Relaxed surfaces of GaTaO4 (I41md)

Miller indices refer to the conventional cell with roughly a = 6.6 Å, c = 6.0 Å. A slab's termination, or an adsorbate's site, needn't be the most stable one. Unless it was free, the lattice is the bulk crystal's, which may come from another functional.

A (100) slab (8 Ga, 32 O and 8 Ta atoms), relaxed in r2SCAN:
48
Lattice="6.0511 0 0 0 6.5597 0 0 0 27.371" pbc="T T F"
O 4.54 0 7.321
O 1.514 0 7.42
Ta 3.068 0 8.397
Ga 6.034 0 8.535
O 6.044 2.039 8.609
O 3.043 2.06 8.602
O 3.043 4.5 8.602
O 6.044 4.521 8.609
Ga 1.517 3.28 8.96
Ta 4.599 3.28 8.972
O 4.535 0 9.931
O 1.527 0 9.979
O 1.5 3.28 10.828
O 4.577 3.28 10.804
Ta 1.609 0 11.843
Ga 4.581 0 11.819
O 0.042 1.299 12.025
O 3.025 1.315 12.023
O 3.025 5.244 12.023
O 0.042 5.261 12.025
Ga 3.045 3.28 12.148
Ta 0.115 3.28 12.279
O 4.562 3.28 13.355
O 1.553 3.28 13.471
O 4.579 0 13.9
O 1.536 0 14.016
Ta 3.141 0 15.092
Ga 0.019 0 15.223
O 0 1.965 15.348
O 3.068 1.981 15.345
O 0 4.595 15.348
O 3.068 4.579 15.345
Ta 4.634 3.28 15.528
Ga 1.555 3.28 15.552
O 4.526 0 16.543
O 1.551 0 16.567
O 1.509 3.28 17.44
O 4.553 3.28 17.392
Ta 1.573 0 18.399
Ga 4.543 0 18.411
O 0.017 1.22 18.769
O 3.019 1.241 18.762
Ga 3.008 3.28 18.835
O 0.017 5.34 18.769
O 3.019 5.319 18.762
Ta 0.042 3.28 18.974
O 4.539 3.28 19.951
O 1.515 3.28 20.05

A (110) slab (6 Ga, 24 O and 6 Ta atoms), relaxed in r2SCAN:
36
Lattice="5.5379 0 0 -2.232 5.0682 0 0 0 28.3567" pbc="T T F"
O 0.338 1.581 7.411
O 1.895 4.161 7.383
Ta 5.357 0.063 8.354
Ga 1.586 2.584 8.441
O 1.679 0.691 9.234
O 3.363 3.24 9.171
O 4.343 0.738 9.783
O 0.518 3.299 9.841
Ga 4.352 2.545 10.644
Ta 0.389 5.024 10.732
O 2.79 1.769 11.574
O -1.13 4.331 11.631
O 0.002 1.8 12.073
O 1.679 4.308 12.139
Ta 1.53 2.501 12.995
Ga 5.47 0.002 13.051
O 1.585 0.789 13.915
O 3.19 3.29 13.932
O 4.354 0.789 14.442
O 0.421 3.29 14.425
Ga 2.701 0.002 15.306
Ta 4.299 2.501 15.362
O -1.09 4.308 16.218
O 2.77 1.8 16.283
O 1.639 4.331 16.725
O 0.021 1.769 16.783
Ta 3.158 5.024 17.625
Ga 1.583 2.545 17.713
O 3.287 3.299 18.515
O 1.574 0.738 18.573
O 4.448 0.691 19.123
O 0.594 3.24 19.186
Ga 4.355 2.584 19.915
Ta 2.588 0.063 20.003
O 3.107 1.581 20.945
O -0.874 4.161 20.973
